Relaxed surfaces of Hf3Sc4O12 (P-1)

Miller indices refer to the conventional cell with roughly a = 6.1 Å, b = 6.1 Å, c = 6.1 Å, alpha = 99.5°, beta = 99.5°, gamma = 99.5°. A slab's termination, or an adsorbate's site, needn't be the most stable one. Unless it was free, the lattice is the bulk crystal's, which may come from another functional.

A (111) slab (12 Hf, 48 O and 16 Sc atoms), relaxed in r2SCAN:
76
Lattice="9.3168 0 0 -4.6437 8.161 0 0 0 25.7939" pbc="T T F"
O 1.928 5.109 7.624
O -1.372 4.045 7.651
O -0.553 7.279 7.656
O 7.533 0.138 8.05
O 1.16 1.503 7.962
O 5.388 6.352 8.03
Hf 0.004 5.433 8.356
Hf 3.331 6.354 8.448
Sc -2.431 7.927 8.357
Sc -0.786 2.061 8.452
Sc 5.491 0.474 8.757
Sc 2.384 3.048 8.76
Hf 6.19 4.493 8.811
O 6.445 2.428 9.029
O 4.036 4.338 9.007
O 3.578 1.243 9.094
O 0.619 3.734 9.524
O -1.682 5.666 9.638
O 1.16 6.756 9.605
O -2.844 7.972 10.394
O -0.695 1.609 10.456
O 3.619 6.611 10.452
O 5.412 0.876 10.937
O 2.771 2.877 10.92
O 5.853 4.233 10.881
Hf 3.315 0.924 11.217
Sc 6.846 2.377 11.216
Sc 3.853 4.652 11.267
Hf 4.703 8.096 11.473
Sc 0.784 3.292 11.557
Sc -2.117 5.698 11.683
Hf 1.408 7.092 11.657
O 1.84 5.128 11.919
O -0.671 7.151 11.947
O -1.111 3.87 12.004
O 7.569 0.086 12.493
O 1.103 1.336 12.51
O 5.433 6.494 12.514
O 3.614 1.236 13.284
O 6.464 2.486 13.301
O 3.956 4.239 13.28
O 0.743 3.582 13.847
O 1.184 6.863 13.79
O -1.767 5.605 13.875
Hf -1.335 3.641 14.137
Sc 2.189 5.035 14.111
Sc -0.712 7.441 14.237
Hf 4.687 2.637 14.321
Sc 5.536 6.081 14.527
Sc 7.186 0.195 14.578
Hf 1.401 1.648 14.577
O -0.696 1.696 14.857
O 3.536 6.5 14.913
O -2.699 7.856 14.874
O 5.411 0.963 15.338
O 5.77 4.122 15.342
O 2.916 2.761 15.4
O -1.087 3.978 16.189
O 1.755 5.067 16.156
O -0.546 6.999 16.27
O 1.138 1.329 16.7
O 7.588 0.144 16.765
O 5.354 6.395 16.787
Sc -0.775 2.099 17.037
Hf 3.199 6.24 16.983
Sc -2.311 7.685 17.034
Sc 5.502 0.511 17.342
Hf 6.058 4.379 17.346
Sc 2.503 2.806 17.437
Hf 0.068 5.3 17.438
O 6.499 2.434 17.744
O 3.556 1.069 17.832
O 4.001 4.381 17.764
O 0.625 3.454 18.138
O 1.444 6.688 18.143
O -1.855 5.624 18.17

A (01-2) slab (12 Hf, 48 O and 16 Sc atoms), relaxed in r2SCAN:
76
Lattice="6.107 0 0 3.0464 12.4884 0 0 0 25.6351" pbc="T T F"
O 4.087 7.025 7.519
O 4.123 3.606 7.705
O 7.056 5.521 7.712
O 4.213 0.594 7.893
O 7.089 8.594 7.881
O 0.86 1.919 7.995
Hf 3.067 5.312 8.25
Sc 2.92 2.048 8.392
Hf 6.004 0.135 8.509
Sc 6.148 3.82 8.537
Hf 5.867 7.123 8.525
O 8.466 10.67 8.514
Sc 2.908 8.617 8.607
Sc 6.38 10.459 8.633
O 4.845 9.055 9.067
O 4.953 12.014 9.052
O 2.124 3.88 9.392
O 4.92 5.401 9.431
O 2.47 6.79 9.525
O 3.2 1.654 10.41
O 5.779 0.234 10.473
O 5.984 3.232 10.597
O 6.176 7.493 10.64
O 6.374 10.55 10.673
O 2.749 9.042 10.871
Hf 5.22 12.397 11.051
Sc 4.858 9.017 11.186
Sc 1.904 3.358 11.358
Hf 1.939 7.145 11.409
Sc 5.239 5.173 11.452
Sc 8.205 10.919 11.521
Hf 4.921 1.847 11.624
O 7.307 5.283 11.837
O 3.841 3.65 12.015
O 3.933 6.782 11.995
O 4.14 10.988 12.108
O 1.212 1.433 12.167
O 3.868 0.05 12.356
O 5.233 8.823 13.279
O 7.89 7.439 13.468
O 8.008 10.373 13.527
O 5.169 2.091 13.64
O 5.26 5.222 13.62
O 1.794 3.59 13.798
Hf 4.18 7.025 14.011
Sc 3.943 10.442 14.114
Hf 1.056 1.727 14.226
Sc 3.863 3.699 14.183
Sc 7.198 5.515 14.277
Sc 7.29 12.344 14.449
Hf 6.928 8.964 14.584
O 3.292 12.319 14.764
O 2.926 1.379 14.995
O 3.118 5.641 15.038
O 5.774 10.811 14.962
O 5.902 7.219 15.226
O 3.322 8.639 15.162
O 0.525 2.083 16.11
O 4.182 3.471 16.204
O 6.977 4.993 16.243
O 7.195 9.347 16.583
O 7.303 12.305 16.568
Sc 0.086 0.255 17.028
Sc 5.767 10.902 17.002
Hf 3.235 1.75 17.11
Sc 2.954 5.052 17.098
Hf 3.098 8.738 17.127
O 3.682 10.691 17.121
Sc 6.181 6.824 17.243
Hf 6.035 3.561 17.385
O 2.135 6.954 17.64
O 4.888 8.279 17.742
O 2.012 0.279 17.754
O 2.046 3.352 17.923
O 4.978 5.267 17.93
O 5.015 1.848 18.116

A (20-1) slab (12 Hf, 48 O and 16 Sc atoms), relaxed in r2SCAN:
76
Lattice="6.1852 0 0 -3.0659 12.4114 0 0 0 25.5444" pbc="T T F"
O 3.224 1.779 7.483
O 0.208 0.09 7.65
O -0.119 10.536 7.772
O 0.031 3.281 7.878
O -0.108 7.512 7.883
O 3.334 9.027 7.953
Sc 0.998 12.366 8.239
Sc 1.32 1.778 8.432
Sc 1.184 9.006 8.356
Hf 4.217 7.216 8.513
Hf -2.026 10.924 8.51
Hf 4.287 3.168 8.565
Sc 0.756 5.155 8.583
O 4.781 5.261 8.57
O 2.22 6.678 8.968
O 2.349 3.731 9.054
O 2.04 10.922 9.323
O 2.243 0.075 9.384
O 4.758 1.421 9.487
O 0.927 8.804 10.353
O -1.682 7.338 10.459
O 0.717 5.15 10.621
O -1.94 10.381 10.576
O 0.948 2.109 10.697
O 4.454 3.692 10.813
Sc 1.881 7.04 11.01
Sc 2.261 3.572 11.154
Hf 2.178 10.411 11.276
Hf 5.238 1.799 11.398
Sc -1.162 12.361 11.402
Hf -1.077 5.614 11.471
Sc -0.796 8.979 11.568
O 2.88 12.338 11.803
O 3.229 1.492 11.949
O 0.297 10.821 11.967
O 3.058 5.638 12.087
O 2.789 8.603 12.117
O 0.158 7.12 12.307
O 1.945 3.555 13.237
O 5.499 2.072 13.427
O -0.955 5.037 13.458
O -1.126 9.183 13.595
O -1.26 12.265 13.578
O 2.342 10.749 13.741
Sc 2.899 1.696 13.976
Hf 3.18 5.061 14.073
Hf 3.05 8.876 14.147
Sc 0.199 10.725 14.143
Hf 6.11 0.264 14.269
Sc -0.158 7.103 14.391
Sc 0.222 3.635 14.534
O 3.834 6.983 14.732
O 1.155 8.566 14.848
O 1.386 5.525 14.924
O 4.043 0.294 14.968
O 3.785 3.337 15.085
O 1.176 1.871 15.192
O 3.53 9.254 16.057
O -0.14 10.6 16.16
O -3.003 12.164 16.221
O -0.246 6.944 16.49
O -0.117 3.998 16.577
Hf 4.072 3.459 17.032
O 3.507 5.414 16.975
Sc 1.346 5.52 16.961
Hf 4.001 7.507 16.979
Hf 1.064 12.163 17.035
Sc 0.783 8.897 17.112
Sc 0.919 1.669 17.188
Sc -1.96 10.72 17.305
O 4.954 1.648 17.592
O 2.211 3.163 17.662
O 2.072 7.394 17.667
O 2.222 0.139 17.772
O 1.895 10.585 17.894
O -1.121 8.896 18.061

A (1-20) slab (12 Hf, 48 O and 16 Sc atoms), relaxed in r2SCAN:
76
Lattice="6.1259 0 0 2.9887 12.3805 0 0 0 27.5242" pbc="T T F"
O 7.084 5.352 8.61
O 3.973 10.58 8.629
O 4.504 0.739 8.697
O 4.147 3.505 8.739
O 1.009 1.87 8.843
O 7.024 8.754 8.771
Sc 2.972 5.118 9.331
Hf 3.016 1.878 9.406
Sc 6.146 3.742 9.407
Hf 3.091 12.379 9.353
Sc 2.777 9.104 9.589
Hf 5.882 10.288 9.582
Sc 6.393 7 9.654
O 5.225 12.247 10.037
O 4.766 8.636 10.129
O 7.946 10.802 10.055
O 2.307 6.917 10.238
O 2.096 3.752 10.33
O 4.936 5.536 10.325
O 6.057 0.315 11.366
O 3.294 1.773 11.39
O 5.976 3.352 11.528
O 6.117 10.308 11.654
O 6.241 7.41 11.825
O 2.745 9.005 11.834
Sc 2.133 0 12.101
Sc 1.965 3.294 12.296
Hf 5.311 5.201 12.346
Hf 2.034 7.079 12.316
Hf 4.788 8.906 12.299
Sc 8.189 10.945 12.309
Sc 5.046 1.829 12.473
O 7.367 5.229 12.696
O 4.003 6.814 12.901
O 3.831 3.816 12.994
O 4.073 10.878 13.06
O 3.999 0.082 13.219
O 1.274 1.549 13.208
O 7.896 7.374 14.316
O 5.171 8.841 14.305
O 5.338 5.107 14.53
O 8.085 10.425 14.465
O 5.166 2.109 14.623
O 1.803 3.694 14.829
Sc 4.124 7.094 15.051
Hf 4.381 0.017 15.226
Hf 1.009 1.844 15.208
Hf 3.859 3.722 15.178
Sc 7.205 5.629 15.228
Sc 3.969 10.358 15.216
Sc 7.037 8.923 15.423
O 2.929 1.513 15.699
O 3.287 12.299 15.69
O 6.042 10.996 15.87
O 3.194 5.571 15.997
O 5.876 7.15 16.134
O 3.113 8.608 16.158
O 4.233 3.387 17.199
O 7.074 5.171 17.194
O 0.737 2.006 17.286
O 4.404 0.287 17.395
O 6.933 9.057 17.487
O 4.213 10.501 17.469
Sc 2.776 1.923 17.87
Hf 6.276 11.016 17.942
Sc 3.255 12.2 17.935
Sc 3.023 5.18 18.117
Hf 6.154 7.045 18.118
Sc 6.198 3.805 18.193
Hf 2.942 8.925 18.171
O 2.035 7.053 18.682
O 2.146 0.169 18.753
O 5.023 5.418 18.785
O 4.666 8.184 18.827
O 2.086 3.571 18.914
O 8.185 10.723 18.895
